Relaxed structures from a DFT study of Co on Ta's site in Ta (Im-3m)

They can include metastable forms and reference structures, such as a clean host or a free molecule. Learned potentials proposed many of the starting structures, and made any amorphous part.

A periodic cell (CoTa127, net moment 0.2 μB), relaxed in r2SCAN:
128
Lattice="0 13.2177 0 13.2177 0 0 0 0 -13.2177" pbc="T T T"
Ta 3.293 0 -13.206
Ta 6.609 0 -13.21
Ta 9.925 0 -13.206
Ta 0 3.293 -13.206
Ta 3.29 3.29 -13.204
Ta 6.609 3.297 -13.21
Ta 9.927 3.29 -13.204
Ta 0 6.609 -13.21
Ta 3.297 6.609 -13.21
Ta 6.609 6.609 -13.216
Ta 9.921 6.609 -13.21
Ta 0 9.925 -13.206
Ta 3.29 9.927 -13.204
Ta 6.609 9.921 -13.21
Ta 9.927 9.927 -13.204
Ta 4.94 1.651 -11.564
Ta 8.277 1.651 -11.564
Ta 1.651 4.94 -11.564
Ta 11.567 4.94 -11.564
Ta 4.954 4.954 -11.565
Ta 8.264 4.954 -11.565
Ta 1.651 8.277 -11.564
Ta 4.954 8.264 -11.565
Ta 8.264 8.264 -11.565
Ta 11.567 8.277 -11.564
Ta 4.94 11.567 -11.564
Ta 8.277 11.567 -11.564
Ta 1.606 1.606 -11.52
Ta 11.611 1.606 -11.52
Ta 1.606 11.611 -11.52
Ta 11.611 11.611 -11.52
Co 0 0 -9.913
Ta 3.335 0 -9.913
Ta 6.609 0 -9.913
Ta 9.883 0 -9.913
Ta 0 3.335 -9.913
Ta 3.293 3.293 -9.913
Ta 6.609 3.296 -9.913
Ta 9.925 3.293 -9.913
Ta 0 6.609 -9.913
Ta 3.296 6.609 -9.913
Ta 6.609 6.609 -9.913
Ta 9.922 6.609 -9.913
Ta 0 9.883 -9.913
Ta 3.293 9.925 -9.913
Ta 6.609 9.922 -9.913
Ta 9.925 9.925 -9.913
Ta 1.606 1.606 -8.307
Ta 11.611 1.606 -8.307
Ta 4.94 1.651 -8.262
Ta 8.277 1.651 -8.262
Ta 1.651 4.94 -8.262
Ta 11.567 4.94 -8.262
Ta 4.954 4.954 -8.261
Ta 8.264 4.954 -8.261
Ta 1.651 8.277 -8.262
Ta 4.954 8.264 -8.261
Ta 8.264 8.264 -8.261
Ta 11.567 8.277 -8.262
Ta 1.606 11.611 -8.307
Ta 4.94 11.567 -8.262
Ta 8.277 11.567 -8.262
Ta 11.611 11.611 -8.307
Ta 0 0 -6.579
Ta 3.293 0 -6.62
Ta 6.609 0 -6.617
Ta 9.925 0 -6.62
Ta 0 3.293 -6.62
Ta 3.29 3.29 -6.623
Ta 6.609 3.297 -6.616
Ta 9.927 3.29 -6.623
Ta 0 6.609 -6.617
Ta 3.297 6.609 -6.616
Ta 6.609 6.609 -6.611
Ta 9.921 6.609 -6.616
Ta 0 9.925 -6.62
Ta 3.29 9.927 -6.623
Ta 6.609 9.921 -6.616
Ta 9.927 9.927 -6.623
Ta 1.651 1.651 -4.973
Ta 4.954 1.652 -4.959
Ta 8.264 1.652 -4.959
Ta 11.567 1.651 -4.973
Ta 1.652 4.954 -4.959
Ta 4.956 4.956 -4.957
Ta 8.261 4.956 -4.957
Ta 11.566 4.954 -4.959
Ta 1.652 8.264 -4.959
Ta 4.956 8.261 -4.957
Ta 8.261 8.261 -4.957
Ta 11.566 8.264 -4.959
Ta 1.651 11.567 -4.973
Ta 4.954 11.566 -4.959
Ta 8.264 11.566 -4.959
Ta 11.567 11.567 -4.973
Ta 0 0 -3.304
Ta 3.296 0 -3.304
Ta 6.609 0 -3.304
Ta 9.922 0 -3.304
Ta 0 3.296 -3.304
Ta 3.297 3.297 -3.304
Ta 6.609 3.303 -3.304
Ta 9.921 3.297 -3.304
Ta 0 6.609 -3.304
Ta 3.303 6.609 -3.304
Ta 6.609 6.609 -3.304
Ta 9.915 6.609 -3.304
Ta 0 9.922 -3.304
Ta 3.297 9.921 -3.304
Ta 6.609 9.915 -3.304
Ta 9.921 9.921 -3.304
Ta 4.956 4.956 -1.652
Ta 8.261 4.956 -1.652
Ta 4.956 8.261 -1.652
Ta 8.261 8.261 -1.652
Ta 1.651 1.651 -1.636
Ta 4.954 1.652 -1.65
Ta 8.264 1.652 -1.65
Ta 11.567 1.651 -1.636
Ta 1.652 4.954 -1.65
Ta 11.566 4.954 -1.65
Ta 1.652 8.264 -1.65
Ta 11.566 8.264 -1.65
Ta 1.651 11.567 -1.636
Ta 4.954 11.566 -1.65
Ta 8.264 11.566 -1.65
Ta 11.567 11.567 -1.636
Ta 0 0 -0.03
